Relaxed structures: Fm-3m BaF2(111) on Fm-3m Tl2PtCl6(111)

7 cells of BaF2(111) on 3 of Tl2PtCl6(111), with [12-3] along [1-21]; the film is strained by +3.1% and +3.1% in the plane and −2.6% along its normal. The learned potential PET-MAD placed the film on the substrate, for up to three pairs of terminations. DFT then relaxed up to 6 Å on each side of the interface, with the rest of the substrate held and the rest of the film rigid, and the same atoms of each slab alone.

The strained slab of Fm-3m BaF2(111) alone (42 Ba and 84 F atoms), relaxed in r2SCAN+rVV10:
126
Lattice="0 11.8771 0 -10.2858 -5.9385 0 0 0 32" pbc="T T F"
F -9.826 -3.372 6.621
F -2.483 -0.829 6.615
F -6.886 0.018 6.617
F -3.951 3.412 6.612
F -8.358 4.261 6.616
F -1.011 6.803 6.618
F -5.42 7.654 6.616
Ba -4.93 -1.676 7.339
Ba -9.341 -0.829 7.34
Ba -1.996 1.716 7.342
Ba -6.404 2.567 7.341
Ba -3.462 5.956 7.34
Ba -7.871 6.811 7.34
Ba -0.522 9.353 7.342
F -7.376 -2.529 8.176
F -0.033 0.016 8.177
F -4.436 0.869 8.176
F -8.85 1.719 8.178
F -1.502 4.263 8.179
F -5.909 5.107 8.178
F -2.97 8.5 8.178
F -4.929 -1.673 9.943
F -9.338 -0.827 9.943
F -1.991 1.72 9.944
F -6.401 2.569 9.944
F -3.461 5.964 9.944
F -7.872 6.811 9.943
F -0.521 9.356 9.944
Ba -7.382 -2.522 10.79
Ba -0.033 0.024 10.79
Ba -4.442 0.869 10.79
Ba -8.85 1.723 10.793
Ba -1.504 4.265 10.791
Ba -5.91 5.113 10.791
Ba -2.972 8.507 10.79
F -9.827 -3.37 11.634
F -2.48 -0.825 11.634
F -6.888 0.023 11.634
F -3.949 3.417 11.634
F -8.357 4.265 11.634
F -1.01 6.81 11.634
F -5.419 7.658 11.634
F -7.378 -2.521 13.441
F -0.031 0.024 13.441
F -4.44 0.872 13.441
F -8.848 1.721 13.441
F -1.501 4.266 13.441
F -5.909 5.114 13.441
F -2.97 8.508 13.441
Ba -9.827 -3.37 14.269
Ba -2.48 -0.825 14.269
Ba -6.888 0.024 14.269
Ba -3.949 3.417 14.269
Ba -8.357 4.266 14.269
Ba -1.01 6.811 14.269
Ba -5.419 7.659 14.269
F -4.929 -1.674 15.097
F -9.337 -0.825 15.097
F -1.99 1.72 15.097
F -6.398 2.568 15.097
F -3.459 5.962 15.097
F -7.868 6.81 15.097
F -0.521 9.355 15.097
F -9.827 -3.369 16.903
F -2.48 -0.824 16.903
F -6.889 0.024 16.903
F -3.95 3.418 16.903
F -8.358 4.266 16.903
F -1.011 6.811 16.903
F -5.419 7.659 16.903
Ba -4.929 -1.673 17.731
Ba -9.337 -0.825 17.731
Ba -1.99 1.72 17.731
Ba -6.398 2.569 17.731
Ba -3.459 5.962 17.731
Ba -7.868 6.811 17.731
Ba -0.52 9.356 17.731
F -7.378 -2.522 18.559
F -0.031 0.023 18.559
F -4.439 0.871 18.559
F -8.847 1.72 18.559
F -1.5 4.265 18.559
F -5.908 5.113 18.559
F -2.97 8.507 18.559
F -4.929 -1.673 20.366
F -9.338 -0.824 20.366
F -1.991 1.721 20.366
F -6.399 2.569 20.366
F -3.46 5.963 20.366
F -7.868 6.811 20.366
F -0.521 9.356 20.366
Ba -7.384 -2.522 21.209
Ba -0.037 0.024 21.209
Ba -4.446 0.872 21.209
Ba -8.854 1.72 21.209
Ba -1.507 4.265 21.209
Ba -5.915 5.114 21.209
Ba -2.976 8.507 21.209
F -9.826 -3.368 22.055
F -2.479 -0.823 22.055
F -6.887 0.026 22.055
F -3.948 3.419 22.055
F -8.356 4.268 22.055
F -1.009 6.813 22.055
F -5.417 7.661 22.055
F -7.378 -2.524 23.825
F -0.031 0.022 23.825
F -4.44 0.87 23.825
F -8.848 1.718 23.825
F -1.501 4.263 23.825
F -5.909 5.112 23.825
F -2.97 8.505 23.825
Ba -9.829 -3.374 24.662
Ba -2.482 -0.829 24.662
Ba -6.89 0.019 24.662
Ba -3.952 3.413 24.662
Ba -8.36 4.261 24.662
Ba -1.013 6.806 24.662
Ba -5.421 7.655 24.662
F -4.927 -1.673 25.388
F -9.335 -0.825 25.388
F -1.988 1.72 25.388
F -6.396 2.569 25.388
F -3.457 5.962 25.388
F -7.866 6.81 25.388
F -0.519 9.356 25.388
